Relaxed structures from a DFT study of these cases:
- the Si-Cl pair (Si on Cu's site and Cl on Cu's site) in Cu (Fm-3m); 108-site supercell
- Si on Cu's site in Cu (Fm-3m); 108-site supercell
- Cl on Cu's site in Cu (Fm-3m); 108-site supercell

They can include metastable forms, forms that only their symmetry keeps from distorting, and reference structures, such as a clean host or a free molecule. Many lattices were held, and may come from another functional. Learned potentials proposed many of the starting structures, and made any amorphous part.

A supercell with Si in place of Cu and Cl in place of Cu (1 Cl, 106 Cu and 1 Si atoms), relaxed in r2SCAN:
108
Lattice="0 0 10.7158 10.7158 0 0 0 10.7158 0" pbc="T T T"
Cu 3.559 0.012 0
Cu 0.067 0.067 0
Si 7.034 0.11 0
Cu 1.81 1.814 0
Cu 5.331 1.813 0
Cu 8.909 1.777 0
Cu 0.003 3.566 0
Cu 3.574 3.57 0
Cu 7.132 3.585 0
Cu 1.824 5.32 0
Cu 5.33 5.334 0
Cu 8.932 5.315 0
Cu 0.129 7.015 0
Cu 3.578 7.14 0
Cu 7.077 7.077 0
Cl 9.22 8.64 0
Cu 1.829 8.927 0
Cu 5.367 8.951 0
Cu 1.801 0.015 1.8
Cu 5.341 0.018 1.8
Cu 8.902 0.05 1.807
Cu -0.001 1.797 1.795
Cu 3.571 1.797 1.803
Cu 7.126 1.803 1.8
Cu 1.794 3.566 1.801
Cu 5.347 3.573 1.803
Cu 8.927 3.568 1.796
Cu 0.012 5.331 1.81
Cu 3.578 5.35 1.801
Cu 7.129 5.343 1.8
Cu 1.813 7.132 1.81
Cu 5.347 7.145 1.795
Cu 3.576 8.933 1.796
Cu 7.094 8.958 1.807
Cu 8.914 7.071 1.873
Cu 0.073 8.945 1.873
Cu 3.571 0.011 3.582
Cu 7.138 0.006 3.6
Cu 10.709 0.017 3.577
Cu 1.789 1.791 3.582
Cu 5.351 1.793 3.585
Cu 8.926 1.808 3.59
Cu 0.008 3.566 3.583
Cu 3.57 3.573 3.585
Cu 7.133 3.573 3.582
Cu 1.794 5.35 3.583
Cu 8.928 5.336 3.597
Cu 5.353 5.355 3.582
Cu 0.011 7.133 3.593
Cu 3.578 7.136 3.583
Cu 7.127 7.15 3.577
Cu 1.808 8.932 3.597
Cu 5.336 8.934 3.59
Cu 8.921 8.938 3.588
Cu 1.785 0.01 5.358
Cu 5.346 0.009 5.358
Cu 8.933 0.012 5.358
Cu 0.004 1.79 5.358
Cu 3.568 1.794 5.358
Cu 7.135 1.798 5.358
Cu 1.791 3.571 5.358
Cu 5.35 3.576 5.358
Cu 8.928 3.576 5.358
Cu 0.008 5.348 5.358
Cu 3.573 5.353 5.358
Cu 7.134 5.359 5.358
Cu 1.796 7.136 5.358
Cu 5.353 7.14 5.358
Cu 8.926 7.139 5.358
Cu 0.005 8.934 5.358
Cu 3.568 8.932 5.358
Cu 7.132 8.927 5.358
Cu 3.571 0.011 7.134
Cu 7.138 0.006 7.116
Cu 10.709 0.017 7.139
Cu 1.789 1.791 7.134
Cu 5.351 1.793 7.131
Cu 8.926 1.808 7.126
Cu 0.008 3.566 7.133
Cu 3.57 3.573 7.131
Cu 7.133 3.573 7.134
Cu 1.794 5.35 7.132
Cu 8.928 5.336 7.119
Cu 5.353 5.355 7.134
Cu 0.011 7.133 7.123
Cu 3.578 7.136 7.133
Cu 7.127 7.15 7.139
Cu 1.808 8.932 7.119
Cu 5.336 8.934 7.126
Cu 8.921 8.938 7.128
Cu 8.914 7.071 8.843
Cu 0.073 8.945 8.843
Cu 1.801 0.015 8.916
Cu 5.341 0.018 8.916
Cu 8.902 0.05 8.908
Cu -0.001 1.797 8.921
Cu 3.571 1.797 8.913
Cu 7.126 1.803 8.916
Cu 1.794 3.566 8.915
Cu 5.347 3.573 8.913
Cu 8.927 3.568 8.92
Cu 0.012 5.331 8.906
Cu 3.578 5.35 8.915
Cu 7.129 5.343 8.916
Cu 1.813 7.132 8.906
Cu 5.347 7.145 8.921
Cu 3.576 8.933 8.92
Cu 7.094 8.958 8.908

A supercell with Si in place of Cu and Cl in place of Cu (1 Cl, 106 Cu and 1 Si atoms), relaxed in r2SCAN:
108
Lattice="0 0 10.7158 10.7158 0 0 0 10.7158 0" pbc="T T T"
Cl 3.382 0 0
Si 7.133 0 0
Cu 10.7 0 0
Cu 5.426 1.84 0
Cu 8.914 1.782 0
Cu 1.715 1.87 0
Cu 3.576 3.592 0
Cu 7.169 3.617 0
Cu 10.688 3.586 0
Cu 1.773 5.358 0
Cu 5.362 5.358 0
Cu 8.943 5.358 0
Cu 3.576 7.123 0
Cu 7.169 7.099 0
Cu 10.688 7.13 0
Cu 1.715 8.846 0
Cu 5.426 8.876 0
Cu 8.914 8.934 0
Cu 5.426 0 1.84
Cu 8.914 0 1.782
Cu 3.584 1.85 1.85
Cu 7.152 1.793 1.793
Cu 10.698 1.796 1.796
Cu 1.78 3.587 1.798
Cu 5.367 3.584 1.794
Cu 8.928 3.576 1.796
Cu 3.571 5.358 1.797
Cu 7.153 5.358 1.803
Cu 10.709 5.358 1.795
Cu 1.78 7.129 1.798
Cu 5.367 7.132 1.794
Cu 8.928 7.14 1.796
Cu 3.584 8.866 1.85
Cu 7.152 8.923 1.793
Cu 10.698 8.92 1.796
Cu 1.715 0 1.87
Cu 3.576 0 3.592
Cu 7.169 0 3.617
Cu 10.688 0 3.586
Cu 1.78 1.798 3.587
Cu 5.367 1.794 3.584
Cu 8.928 1.796 3.576
Cu 3.572 3.596 3.596
Cu 7.149 3.577 3.577
Cu 10.712 3.578 3.578
Cu 1.779 5.358 3.579
Cu 5.368 5.358 3.579
Cu 8.933 5.358 3.581
Cu 3.572 7.12 3.596
Cu 7.149 7.139 3.577
Cu 10.712 7.137 3.578
Cu 1.78 8.917 3.587
Cu 5.367 8.922 3.584
Cu 8.928 8.92 3.576
Cu 1.773 0 5.358
Cu 5.362 0 5.358
Cu 8.943 0 5.358
Cu 3.571 1.797 5.358
Cu 7.153 1.803 5.358
Cu 10.709 1.795 5.358
Cu 1.779 3.579 5.358
Cu 5.368 3.579 5.358
Cu 8.933 3.581 5.358
Cu 3.574 5.358 5.358
Cu 7.154 5.358 5.358
Cu 10.712 5.358 5.358
Cu 1.779 7.137 5.358
Cu 5.368 7.137 5.358
Cu 8.933 7.135 5.358
Cu 3.571 8.918 5.358
Cu 7.153 8.912 5.358
Cu 10.709 8.921 5.358
Cu 3.576 0 7.123
Cu 7.169 0 7.099
Cu 10.688 0 7.13
Cu 1.78 1.798 7.129
Cu 5.367 1.794 7.132
Cu 8.928 1.796 7.14
Cu 3.572 3.596 7.12
Cu 7.149 3.577 7.139
Cu 10.712 3.578 7.137
Cu 1.779 5.358 7.137
Cu 5.368 5.358 7.137
Cu 8.933 5.358 7.135
Cu 3.572 7.12 7.12
Cu 7.149 7.139 7.139
Cu 10.712 7.137 7.137
Cu 1.78 8.917 7.129
Cu 5.367 8.922 7.132
Cu 8.928 8.92 7.14
Cu 1.715 0 8.846
Cu 5.426 0 8.876
Cu 8.914 0 8.934
Cu 3.584 1.85 8.866
Cu 7.152 1.793 8.923
Cu 10.698 1.796 8.92
Cu 1.78 3.587 8.917
Cu 5.367 3.584 8.922
Cu 8.928 3.576 8.92
Cu 3.571 5.358 8.918
Cu 7.153 5.358 8.912
Cu 10.709 5.358 8.921
Cu 1.78 7.129 8.917
Cu 5.367 7.132 8.922
Cu 8.928 7.14 8.92
Cu 3.584 8.866 8.866
Cu 7.152 8.923 8.923
Cu 10.698 8.92 8.92

A supercell with Si in place of Cu and Cl in place of Cu (1 Cl, 106 Cu and 1 Si atoms), relaxed in r2SCAN:
108
Lattice="0 0 10.7158 10.7158 0 0 0 10.7158 0" pbc="T T T"
Cu 1.806 1.795 0.023
Cu 5.333 1.783 0.029
Cu 8.922 1.779 0.019
Cu 0.007 3.579 0.01
Cu 3.574 3.58 0.008
Cu 7.135 3.597 0.012
Cu 1.793 5.365 0.006
Cu 5.346 5.365 0.006
Cu 8.939 5.378 0.023
Cu 0.008 7.146 0.008
Cu 3.576 7.148 0.007
Cu 7.136 7.123 0.006
Cu 1.793 8.918 0.006
Cu 5.36 8.932 0.005
Cu 8.927 8.905 0.029
Cu 0.026 10.707 0.012
Cu 3.551 10.708 0.006
Si 7.134 10.706 0.015
Cu 0.006 1.787 1.791
Cu 3.567 1.788 1.79
Cu 7.135 1.778 1.782
Cu 1.791 3.583 1.787
Cu 5.351 3.581 1.786
Cu 8.931 3.578 1.791
Cu 0.011 5.363 1.787
Cu 3.57 5.367 1.786
Cu 7.135 5.364 1.793
Cu 1.795 7.142 1.786
Cu 5.351 7.147 1.785
Cu 8.932 7.139 1.79
Cu 0.009 8.923 1.786
Cu 3.575 8.922 1.785
Cu 7.137 8.929 1.778
Cu 1.792 10.707 1.793
Cu 5.357 10.709 1.778
Cu 8.922 10.707 1.782
Cu 5.333 1.788 3.547
Cu 8.928 1.785 3.547
Cu 8.932 8.905 3.547
Cu 1.806 1.787 3.554
Cu 0.011 3.583 3.564
Cu 3.571 3.584 3.565
Cu 7.131 3.575 3.557
Cu 1.792 5.364 3.566
Cu 5.351 5.365 3.566
Cu 8.931 5.378 3.554
Cu 0.012 7.143 3.565
Cu 3.571 7.143 3.564
Cu 7.135 7.146 3.561
Cu 1.793 8.923 3.566
Cu 5.352 8.923 3.558
Cu 0.003 10.703 3.557
Cu 3.574 10.707 3.561
Cu 7.133 10.705 3.584
Cu 0.072 1.781 5.287
Cu 3.569 1.786 5.349
Cu 7.072 1.79 5.296
Cu 1.802 3.583 5.348
Cu 5.342 3.583 5.348
Cu 8.924 3.644 5.287
Cu 0.011 5.374 5.348
Cu 3.572 5.367 5.348
Cu 1.795 7.144 5.348
Cu 5.352 7.145 5.346
Cu 8.93 7.141 5.349
Cu 0.012 8.913 5.348
Cu 3.573 8.923 5.346
Cu 7.132 8.908 5.349
Cu 8.934 10.644 5.296
Cu 5.336 10.704 5.349
Cu 7.132 5.372 5.351
Cu 1.8 10.704 5.351
Cu 1.812 1.784 7.143
Cu 5.342 1.784 7.148
Cl 9.014 1.87 7.07
Cu 0.077 3.649 7.145
Cu 3.57 3.583 7.143
Cu 7.073 3.628 7.147
Cu 1.811 5.383 7.143
Cu 5.334 5.381 7.141
Cu 8.928 5.384 7.143
Cu 0.011 7.142 7.143
Cu 3.57 7.142 7.14
Cu 7.132 7.146 7.147
Cu 1.809 8.906 7.141
Cu 5.332 8.904 7.146
Cu 8.928 8.914 7.148
Cu 0.056 10.645 7.147
Cu 3.574 10.704 7.147
Cu 7.087 10.659 7.121
Cu 3.574 1.786 8.938
Cu 1.802 3.581 8.94
Cu 5.346 3.577 8.94
Cu 0.009 5.374 8.94
Cu 3.574 5.366 8.939
Cu 7.136 5.369 8.93
Cu 1.795 7.146 8.939
Cu 5.353 7.147 8.939
Cu 8.93 7.146 8.938
Cu 0.005 8.918 8.94
Cu 3.575 8.925 8.939
Cu 7.136 8.927 8.941
Cu 1.797 10.708 8.93
Cu 5.355 10.707 8.941
Cu 0.059 1.784 8.996
Cu 7.084 1.777 9.003
Cu 8.928 3.631 8.996
Cu 8.921 10.656 9.003
